Relaxed structures from a DFT study of Ta on Ru's site at the prismatic ⟨a⟩ edge dislocation in Ru (P63/mmc)

They can include metastable forms and reference structures, such as a clean host or a free molecule. Learned potentials proposed many of the starting structures, and made any amorphous part.

The defect in the dipole's cell (Ru647Ta), relaxed in PBEsol with the first 420 atoms held:
648
Lattice="36.5623 0 0 1.2785 27.9945 0 0 0 8.4954" pbc="T T T"
Ru 16.396 1.511 0.001
Ru 13.59 1.647 0.001
Ru 35.95 1.571 0.001
Ru 2.203 1.706 0.001
Ru 5.069 1.844 0.001
Ru 10.767 1.772 0.001
Ru 7.897 1.909 0.001
Ru 20.654 3.629 0.001
Ru 17.89 3.741 0.001
Ru 31.65 3.666 0.001
Ru 34.426 3.784 0.001
Ru 0.657 3.914 0.001
Ru 15.121 3.865 0.001
Ru 12.313 3.998 0.001
Ru 3.474 4.056 0.001
Ru 9.509 4.143 0.001
Ru 6.395 4.243 0.001
Ru 22.066 5.915 0.001
Ru 24.777 5.869 0.001
Ru 27.488 5.876 0.001
Ru 30.207 5.932 0.001
Ru 19.352 6 0.001
Ru 32.933 6.026 0.001
Ru 16.627 6.112 0.001
Ru 35.669 6.143 0.001
Ru 13.882 6.231 0.001
Ru 1.887 6.271 0.001
Ru 4.671 6.44 0
Ru 8.126 6.424 0.002
Ru 11.076 6.373 0.001
Ru 23.445 8.224 0.001
Ru 26.122 8.202 0.002
Ru 28.802 8.229 0.001
Ru 20.774 8.295 0.001
Ru 31.477 8.304 0.001
Ru 18.115 8.397 0.001
Ru 34.137 8.417 0.001
Ru 15.479 8.521 0.001
Ru 36.764 8.554 0.001
Ru 2.775 8.739 0.001
Ru 12.884 8.674 0.001
Ru 5.314 8.927 0
Ru 10.343 8.872 0.001
Ru 7.816 8.973 0
Ru 24.787 10.545 0.002
Ru 27.44 10.544 0.001
Ru 22.142 10.601 0.001
Ru 30.089 10.6 0.002
Ru 19.509 10.702 0.001
Ru 32.725 10.705 0.001
Ru 16.89 10.828 0.001
Ru 35.343 10.842 0.001
Ru 1.378 11.002 0.001
Ru 14.286 10.968 0.001
Ru 11.699 11.111 0
Ru 3.963 11.15 0
Ru 9.12 11.232 0
Ru 6.54 11.268 0
Ru 20.863 13.015 0.002
Ru 18.256 13.143 0.001
Ru 33.964 13.14 0.001
Ru 15.657 13.281 0.001
Ru 36.562 13.297 0.001
Ru 2.6 13.446 0.001
Ru 13.059 13.422 0.001
Ru 10.453 13.534 0
Ru 5.211 13.555 0
Ru 7.834 13.588 0
Ru 17.01 15.596 0.001
Ru 1.245 15.732 0.001
Ru 14.404 15.726 0.001
Ru 3.868 15.844 0.001
Ru 11.784 15.834 0.001
Ru 6.508 15.903 0
Ru 9.151 15.898 0
Ru 15.769 18.034 0.001
Ru 2.503 18.141 0.001
Ru 13.133 18.141 0.001
Ru 5.159 18.216 0.001
Ru 7.822 18.243 0
Ru 10.483 18.217 0.001
Ru 14.523 20.439 0.001
Ru 3.776 20.514 0.001
Ru 11.845 20.524 0.001
Ru 6.469 20.566 0.001
Ru 9.158 20.57 0.001
Ru 15.982 22.708 0.001
Ru 2.343 22.786 0.001
Ru 13.249 22.813 0.001
Ru 5.077 22.868 0.001
Ru 7.804 22.904 0.001
Ru 10.526 22.884 0.001
Ru 3.651 25.136 0.001
Ru 14.694 25.067 0.001
Ru 6.417 25.216 0.001
Ru 9.171 25.229 0.001
Ru 11.925 25.176 0.001
Ru 16.175 27.292 0.001
Ru 2.173 27.36 0.001
Ru 13.38 27.418 0.001
Ru 4.981 27.483 0.001
Ru 10.567 27.534 0.001
Ru 7.786 27.562 0.001
Ru 17.763 0.703 2.125
Ru 14.957 0.839 2.125
Ru 0.827 0.902 2.125
Ru 3.659 1.037 2.125
Ru 12.157 0.965 2.125
Ru 6.496 1.134 2.125
Ru 9.307 1.102 2.125
Ru 19.245 2.928 2.125
Ru 16.472 3.05 2.125
Ru 33.07 2.978 2.125
Ru 35.86 3.106 2.125
Ru 2.108 3.243 2.125
Ru 13.678 3.187 2.125
Ru 10.872 3.315 2.124
Ru 4.968 3.399 2.125
Ru 7.934 3.515 2.124
Ru 23.413 5.112 2.125
Ru 26.134 5.093 2.125
Ru 28.861 5.13 2.125
Ru 20.689 5.183 2.125
Ru 31.595 5.213 2.125
Ru 17.957 5.288 2.125
Ru 34.339 5.323 2.125
Ru 0.541 5.446 2.125
Ru 15.217 5.404 2.125
Ru 12.43 5.527 2.125
Ru 3.346 5.568 2.125
Ru 6.318 5.638 2.125
Ru 9.603 5.611 2.124
Ru 24.779 7.427 2.125
Ru 27.469 7.432 2.125
Ru 22.092 7.472 2.125
Ru 30.161 7.484 2.125
Ru 19.414 7.556 2.125
Ru 32.845 7.577 2.125
Ru 16.748 7.666 2.125
Ru 35.508 7.695 2.125
Ru 1.57 7.84 2.125
Ru 14.112 7.795 2.125
Ru 4.108 8.04 2.125
Ru 6.596 8.019 2.122
Ru 11.534 7.96 2.124
Ru 9.025 8.075 2.125
Ru 23.453 9.779 2.125
Ru 26.115 9.755 2.125
Ru 28.778 9.782 2.125
Ru 20.803 9.855 2.125
Ru 31.433 9.858 2.125
Ru 18.169 9.961 2.125
Ru 34.069 9.974 2.125
Ru 15.552 10.085 2.125
Ru 36.681 10.11 2.125
Ru 12.957 10.219 2.124
Ru 2.706 10.267 2.124
Ru 5.28 10.43 2.124
Ru 10.38 10.374 2.124
Ru 7.823 10.495 2.124
Ru 24.786 12.099 2.125
Ru 22.152 12.162 2.125
Ru 19.533 12.269 2.125
Ru 32.691 12.267 2.125
Ru 16.926 12.399 2.125
Ru 35.298 12.409 2.125
Ru 14.328 12.541 2.125
Ru 1.331 12.571 2.125
Ru 3.927 12.704 2.124
Ru 11.735 12.678 2.124
Ru 6.529 12.803 2.124
Ru 9.135 12.777 2.124
Ru 18.28 14.714 2.125
Ru 15.679 14.852 2.125
Ru 36.534 14.86 2.125
Ru 2.579 14.997 2.124
Ru 13.073 14.981 2.124
Ru 5.198 15.096 2.124
Ru 7.83 15.126 2.124
Ru 10.457 15.081 2.124
Ru 17.046 17.167 2.125
Ru 1.212 17.295 2.125
Ru 14.427 17.294 2.125
Ru 3.847 17.399 2.124
Ru 11.796 17.395 2.124
Ru 6.497 17.454 2.124
Ru 9.149 17.451 2.124
Ru 15.822 19.598 2.125
Ru 2.46 19.695 2.125
Ru 13.163 19.7 2.124
Ru 5.136 19.769 2.124
Ru 7.815 19.795 2.124
Ru 10.493 19.772 2.124
Ru 14.585 21.995 2.125
Ru 3.73 22.066 2.125
Ru 6.45 22.121 2.124
Ru 9.16 22.127 2.124
Ru 11.872 22.081 2.124
Ru 2.289 24.333 2.125
Ru 16.049 24.255 2.125
Ru 5.052 24.422 2.124
Ru 10.537 24.442 2.125
Ru 13.284 24.367 2.125
Ru 7.796 24.463 2.124
Ru 17.544 26.485 2.125
Ru 14.748 26.611 2.125
Ru 3.606 26.682 2.125
Ru 11.949 26.733 2.125
Ru 6.4 26.777 2.125
Ru 9.174 26.795 2.124
Ru 16.396 1.511 4.249
Ru 13.59 1.647 4.249
Ru 35.95 1.571 4.249
Ru 2.203 1.706 4.249
Ru 5.069 1.844 4.248
Ru 10.767 1.772 4.249
Ru 7.897 1.909 4.248
Ru 20.654 3.629 4.249
Ru 17.89 3.741 4.249
Ru 31.65 3.666 4.249
Ru 34.426 3.784 4.249
Ru 0.657 3.914 4.249
Ru 15.121 3.864 4.249
Ru 12.313 3.998 4.249
Ru 3.474 4.056 4.248
Ru 9.509 4.143 4.249
Ru 6.395 4.243 4.249
Ru 22.066 5.915 4.249
Ru 24.777 5.869 4.249
Ru 27.488 5.876 4.249
Ru 30.207 5.932 4.249
Ru 19.352 6 4.249
Ru 32.933 6.026 4.249
Ru 16.627 6.112 4.249
Ru 35.669 6.143 4.249
Ru 13.882 6.231 4.248
Ru 1.887 6.271 4.248
Ru 4.671 6.439 4.248
Ru 8.126 6.424 4.25
Ru 11.076 6.373 4.249
Ru 23.445 8.224 4.249
Ru 26.122 8.202 4.249
Ru 28.802 8.229 4.249
Ru 20.774 8.295 4.249
Ru 31.477 8.304 4.249
Ru 18.115 8.397 4.249
Ru 34.137 8.417 4.249
Ru 15.479 8.521 4.249
Ru 36.764 8.554 4.249
Ru 2.775 8.739 4.248
Ru 12.884 8.674 4.248
Ru 5.314 8.927 4.248
Ru 10.343 8.872 4.249
Ru 7.816 8.973 4.247
Ru 24.787 10.545 4.249
Ru 27.44 10.544 4.249
Ru 22.142 10.601 4.249
Ru 30.089 10.6 4.249
Ru 19.509 10.702 4.249
Ru 32.725 10.705 4.249
Ru 16.89 10.828 4.249
Ru 35.343 10.842 4.249
Ru 1.378 11.002 4.248
Ru 14.286 10.968 4.249
Ru 11.699 11.111 4.248
Ru 3.963 11.15 4.248
Ru 9.12 11.232 4.248
Ru 6.54 11.268 4.248
Ru 20.863 13.015 4.249
Ru 18.256 13.143 4.249
Ru 33.964 13.14 4.249
Ru 15.657 13.281 4.249
Ru 36.562 13.297 4.249
Ru 2.6 13.446 4.248
Ru 13.059 13.422 4.248
Ru 10.453 13.534 4.248
Ru 5.211 13.555 4.248
Ru 7.834 13.588 4.248
Ru 17.01 15.596 4.249
Ru 1.245 15.732 4.248
Ru 14.404 15.726 4.248
Ru 3.868 15.844 4.248
Ru 11.784 15.834 4.248
Ru 6.508 15.903 4.248
Ru 9.151 15.898 4.248
Ru 15.769 18.034 4.249
Ru 2.503 18.141 4.248
Ru 13.133 18.141 4.248
Ru 5.159 18.216 4.248
Ru 7.822 18.243 4.248
Ru 10.483 18.217 4.248
Ru 14.523 20.439 4.248
Ru 3.776 20.514 4.248
Ru 11.845 20.524 4.248
Ru 6.469 20.566 4.248
Ru 9.158 20.57 4.248
Ru 15.982 22.708 4.249
Ru 2.343 22.786 4.249
Ru 13.249 22.813 4.248
Ru 5.077 22.868 4.248
Ru 7.804 22.904 4.248
Ru 10.526 22.884 4.248
Ru 3.651 25.136 4.249
Ru 14.694 25.067 4.249
Ru 6.417 25.216 4.248
Ru 9.171 25.229 4.248
Ru 11.925 25.176 4.248
Ru 16.175 27.292 4.249
Ru 2.173 27.36 4.249
Ru 13.38 27.418 4.249
Ru 4.981 27.483 4.249
Ru 10.567 27.534 4.248
Ru 7.786 27.562 4.248
Ru 17.763 0.703 6.373
Ru 14.957 0.839 6.372
Ru 0.827 0.902 6.372
Ru 3.659 1.037 6.372
Ru 12.157 0.965 6.373
Ru 6.496 1.134 6.372
Ru 9.307 1.102 6.372
Ru 19.245 2.928 6.373
Ru 16.472 3.05 6.373
Ru 33.07 2.978 6.373
Ru 35.86 3.106 6.372
Ru 2.108 3.243 6.372
Ru 13.678 3.187 6.373
Ru 10.872 3.315 6.372
Ru 4.968 3.399 6.372
Ru 7.934 3.515 6.372
Ru 23.413 5.112 6.373
Ru 26.134 5.093 6.373
Ru 28.861 5.13 6.373
Ru 20.689 5.183 6.373
Ru 31.595 5.213 6.373
Ru 17.957 5.288 6.373
Ru 34.339 5.323 6.372
Ru 0.541 5.446 6.372
Ru 15.217 5.404 6.373
Ru 12.43 5.527 6.373
Ru 3.346 5.568 6.373
Ru 6.318 5.638 6.373
Ru 9.602 5.611 6.372
Ru 24.779 7.427 6.373
Ru 27.469 7.432 6.373
Ru 22.092 7.472 6.373
Ru 30.161 7.484 6.373
Ru 19.414 7.556 6.373
Ru 32.845 7.577 6.372
Ru 16.748 7.666 6.373
Ru 35.508 7.695 6.373
Ru 1.57 7.84 6.373
Ru 14.112 7.795 6.372
Ru 4.108 8.04 6.372
Ru 6.596 8.019 6.37
Ru 11.534 7.96 6.372
Ru 9.025 8.075 6.372
Ru 23.453 9.779 6.373
Ru 26.115 9.755 6.373
Ru 28.778 9.782 6.373
Ru 20.803 9.855 6.373
Ru 31.433 9.858 6.373
Ru 18.169 9.961 6.373
Ru 34.069 9.974 6.373
Ru 15.552 10.085 6.372
Ru 36.681 10.11 6.372
Ru 12.957 10.219 6.372
Ru 2.706 10.267 6.372
Ru 5.28 10.43 6.371
Ru 10.38 10.374 6.372
Ru 7.823 10.495 6.371
Ru 24.786 12.099 6.373
Ru 22.152 12.162 6.373
Ru 19.533 12.269 6.373
Ru 32.691 12.267 6.373
Ru 16.926 12.399 6.372
Ru 35.298 12.409 6.372
Ru 14.328 12.541 6.372
Ru 1.331 12.571 6.372
Ru 3.927 12.704 6.372
Ru 11.735 12.678 6.372
Ru 6.529 12.803 6.371
Ru 9.135 12.777 6.371
Ru 18.28 14.714 6.372
Ru 15.679 14.852 6.372
Ru 36.534 14.86 6.372
Ru 2.579 14.997 6.372
Ru 13.073 14.981 6.372
Ru 5.198 15.096 6.371
Ru 7.83 15.126 6.372
Ru 10.457 15.081 6.371
Ru 17.046 17.167 6.372
Ru 1.212 17.295 6.372
Ru 14.427 17.294 6.372
Ru 3.847 17.399 6.372
Ru 11.796 17.395 6.372
Ru 6.497 17.454 6.372
Ru 9.149 17.451 6.372
Ru 15.822 19.598 6.372
Ru 2.46 19.695 6.372
Ru 13.163 19.7 6.372
Ru 5.136 19.769 6.372
Ru 7.815 19.795 6.372
Ru 10.493 19.772 6.372
Ru 14.585 21.995 6.372
Ru 3.73 22.066 6.372
Ru 6.45 22.121 6.372
Ru 9.16 22.127 6.372
Ru 11.872 22.081 6.372
Ru 2.289 24.333 6.372
Ru 16.049 24.255 6.372
Ru 5.052 24.422 6.372
Ru 10.537 24.442 6.372
Ru 13.284 24.367 6.372
Ru 7.796 24.463 6.372
Ru 17.544 26.485 6.372
Ru 14.748 26.611 6.372
Ru 3.606 26.682 6.372
Ru 11.949 26.733 6.372
Ru 6.4 26.777 6.372
Ru 9.174 26.795 6.372
Ru 24.766 1.208 0.001
Ru 27.539 1.227 0.001
Ru 21.985 1.265 0.001
Ru 30.338 1.319 0.001
Ru 19.192 1.382 0.001
Ru 33.139 1.439 0.001
Ru 26.142 3.538 0.001
Ru 23.401 3.555 0.001
Ru 28.888 3.577 0.001
Ru 23.478 12.913 0.001
Ru 26.106 12.869 0.001
Ru 28.738 12.901 0.002
Ru 31.358 12.998 0.001
Ru 24.802 15.217 0.002
Ru 27.407 15.193 0.002
Ru 22.201 15.318 0.001
Ru 30.011 15.287 0.002
Ru 32.606 15.428 0.001
Ru 19.608 15.451 0.001
Ru 35.2 15.59 0.001
Ru 26.108 17.5 0.002
Ru 28.665 17.543 0.002
Ru 23.555 17.614 0.001
Ru 31.232 17.73 0.001
Ru 20.978 17.773 0.001
Ru 18.384 17.909 0.001
Ru 33.817 17.888 0.001
Ru 36.43 18.025 0.001
Ru 27.357 19.908 0.001
Ru 22.391 20.021 0.002
Ru 24.91 19.961 0.001
Ru 29.821 19.976 0.001
Ru 19.824 20.197 0.001
Ru 32.368 20.156 0.001
Ru 17.189 20.328 0.001
Ru 34.99 20.303 0.001
Ru 1.091 20.422 0.001
Ru 24.402 22.368 0.002
Ta 27.565 22.387 0.002
Ru 30.585 22.422 0.001
Ru 21.498 22.468 0.001
Ru 18.728 22.589 0.001
Ru 33.399 22.554 0.001
Ru 36.156 22.675 0.001
Ru 25.915 24.552 0.002
Ru 29.032 24.624 0.001
Ru 23.095 24.661 0.001
Ru 20.251 24.81 0.001
Ru 31.82 24.751 0.001
Ru 17.47 24.943 0.001
Ru 34.649 24.894 0.001
Ru 37.43 25.019 0.001
Ru 24.625 26.921 0.001
Ru 27.442 26.861 0.002
Ru 21.787 27.021 0.001
Ru 30.29 26.983 0.001
Ru 33.113 27.093 0.001
Ru 18.98 27.158 0.001
Ru 35.925 27.229 0.001
Ru 26.153 0.438 2.125
Ru 23.366 0.476 2.128
Ru 28.965 0.53 2.126
Ru 20.559 0.575 2.124
Ru 31.768 0.638 2.125
Ru 34.579 0.77 2.125
Ru 22.012 2.822 2.125
Ru 24.77 2.771 2.126
Ru 27.521 2.786 2.126
Ru 30.292 2.865 2.125
Ru 27.429 12.094 2.125
Ru 30.068 12.154 2.125
Ru 26.102 14.407 2.126
Ru 28.726 14.442 2.127
Ru 23.483 14.46 2.126
Ru 31.337 14.549 2.125
Ru 20.877 14.572 2.125
Ru 33.937 14.702 2.125
Ru 27.395 16.732 2.125
Ru 24.814 16.758 2.125
Ru 29.977 16.839 2.126
Ru 22.237 16.883 2.126
Ru 19.648 17.024 2.125
Ru 32.559 16.997 2.125
Ru 35.157 17.156 2.125
Ru 26.112 19.025 2.122
Ru 28.631 19.049 2.124
Ru 23.592 19.119 2.117
Ru 21.049 19.317 2.127
Ru 31.161 19.259 2.123
Ru 33.734 19.443 2.126
Ru 18.457 19.473 2.126
Ru 36.362 19.582 2.125
Ru 22.845 21.606 2.113
Ru 32.054 21.72 2.124
Ru 20.061 21.764 2.127
Ru 17.31 21.882 2.124
Ru 34.826 21.856 2.126
Ru 1.004 21.972 2.125
Ru 24.435 23.826 2.122
Ru 30.461 23.928 2.12
Ru 21.629 23.997 2.121
Ru 18.819 24.128 2.126
Ru 33.281 24.087 2.125
Ru 36.074 24.213 2.126
Ru 26.009 26.106 2.132
Ru 23.187 26.219 2.124
Ru 28.904 26.175 2.124
Ru 20.345 26.346 2.124
Ru 31.727 26.293 2.125
Ru 34.557 26.427 2.125
Ru 37.362 26.558 2.125
Ru 29.191 21.559 2.154
Ru 27.55 23.84 2.156
Ru 25.944 21.58 2.281
Ru 24.769 1.205 4.249
Ru 27.537 1.223 4.249
Ru 21.982 1.267 4.249
Ru 30.342 1.323 4.249
Ru 19.191 1.383 4.249
Ru 33.139 1.439 4.249
Ru 26.142 3.538 4.249
Ru 23.4 3.555 4.249
Ru 28.889 3.578 4.249
Ru 23.478 12.913 4.249
Ru 26.106 12.87 4.249
Ru 28.738 12.9 4.249
Ru 31.357 12.999 4.249
Ru 24.801 15.217 4.249
Ru 27.407 15.195 4.249
Ru 22.201 15.316 4.249
Ru 30.011 15.288 4.249
Ru 32.606 15.427 4.249
Ru 19.608 15.452 4.249
Ru 35.2 15.59 4.249
Ru 26.111 17.502 4.249
Ru 23.556 17.619 4.249
Ru 28.657 17.56 4.249
Ru 31.231 17.73 4.249
Ru 20.978 17.773 4.249
Ru 18.385 17.909 4.249
Ru 33.817 17.888 4.249
Ru 36.43 18.025 4.249
Ru 24.909 19.909 4.249
Ru 29.822 19.949 4.249
Ru 22.404 20.032 4.25
Ru 19.825 20.201 4.249
Ru 32.364 20.156 4.249
Ru 17.188 20.329 4.249
Ru 34.989 20.304 4.249
Ru 1.091 20.422 4.249
Ru 24.309 22.38 4.249
Ru 27.635 22.429 4.248
Ru 30.584 22.43 4.249
Ru 21.511 22.468 4.249
Ru 18.721 22.59 4.249
Ru 33.394 22.554 4.249
Ru 36.158 22.675 4.249
Ru 25.949 24.493 4.249
Ru 29.03 24.623 4.249
Ru 23.082 24.679 4.249
Ru 20.257 24.807 4.249
Ru 31.818 24.752 4.249
Ru 17.468 24.944 4.248
Ru 34.647 24.893 4.249
Ru 37.43 25.02 4.249
Ru 24.619 26.91 4.249
Ru 27.446 26.863 4.249
Ru 21.784 27.025 4.249
Ru 30.298 26.984 4.249
Ru 33.111 27.093 4.249
Ru 18.981 27.157 4.249
Ru 35.925 27.229 4.249
Ru 27.339 19.972 4.251
Ru 25.941 21.579 6.217
Ru 29.19 21.559 6.345
Ru 27.549 23.839 6.342
Ru 26.153 0.438 6.373
Ru 23.366 0.476 6.37
Ru 28.965 0.53 6.372
Ru 20.559 0.575 6.373
Ru 31.768 0.638 6.373
Ru 34.579 0.77 6.372
Ru 22.012 2.822 6.373
Ru 24.77 2.771 6.372
Ru 27.521 2.786 6.372
Ru 30.292 2.865 6.373
Ru 27.429 12.094 6.373
Ru 30.068 12.154 6.373
Ru 26.102 14.407 6.372
Ru 28.726 14.441 6.372
Ru 23.483 14.46 6.373
Ru 31.337 14.549 6.373
Ru 20.877 14.572 6.373
Ru 33.937 14.702 6.373
Ru 27.395 16.732 6.374
Ru 24.814 16.758 6.373
Ru 29.977 16.838 6.372
Ru 22.237 16.883 6.372
Ru 19.648 17.024 6.373
Ru 32.559 16.997 6.373
Ru 35.157 17.156 6.372
Ru 26.112 19.024 6.376
Ru 28.631 19.048 6.374
Ru 23.592 19.119 6.381
Ru 21.049 19.317 6.371
Ru 31.161 19.258 6.375
Ru 33.734 19.443 6.372
Ru 18.457 19.473 6.372
Ru 36.362 19.582 6.373
Ru 22.845 21.606 6.384
Ru 32.053 21.72 6.373
Ru 20.061 21.764 6.371
Ru 17.311 21.882 6.373
Ru 34.826 21.855 6.372
Ru 1.004 21.972 6.373
Ru 24.436 23.827 6.376
Ru 30.461 23.928 6.378
Ru 21.629 23.997 6.376
Ru 18.819 24.128 6.371
Ru 33.281 24.087 6.373
Ru 36.074 24.213 6.372
Ru 26.01 26.106 6.366
Ru 23.186 26.219 6.373
Ru 28.903 26.175 6.374
Ru 20.345 26.346 6.373
Ru 31.727 26.293 6.372
Ru 34.557 26.427 6.372
Ru 37.362 26.558 6.373
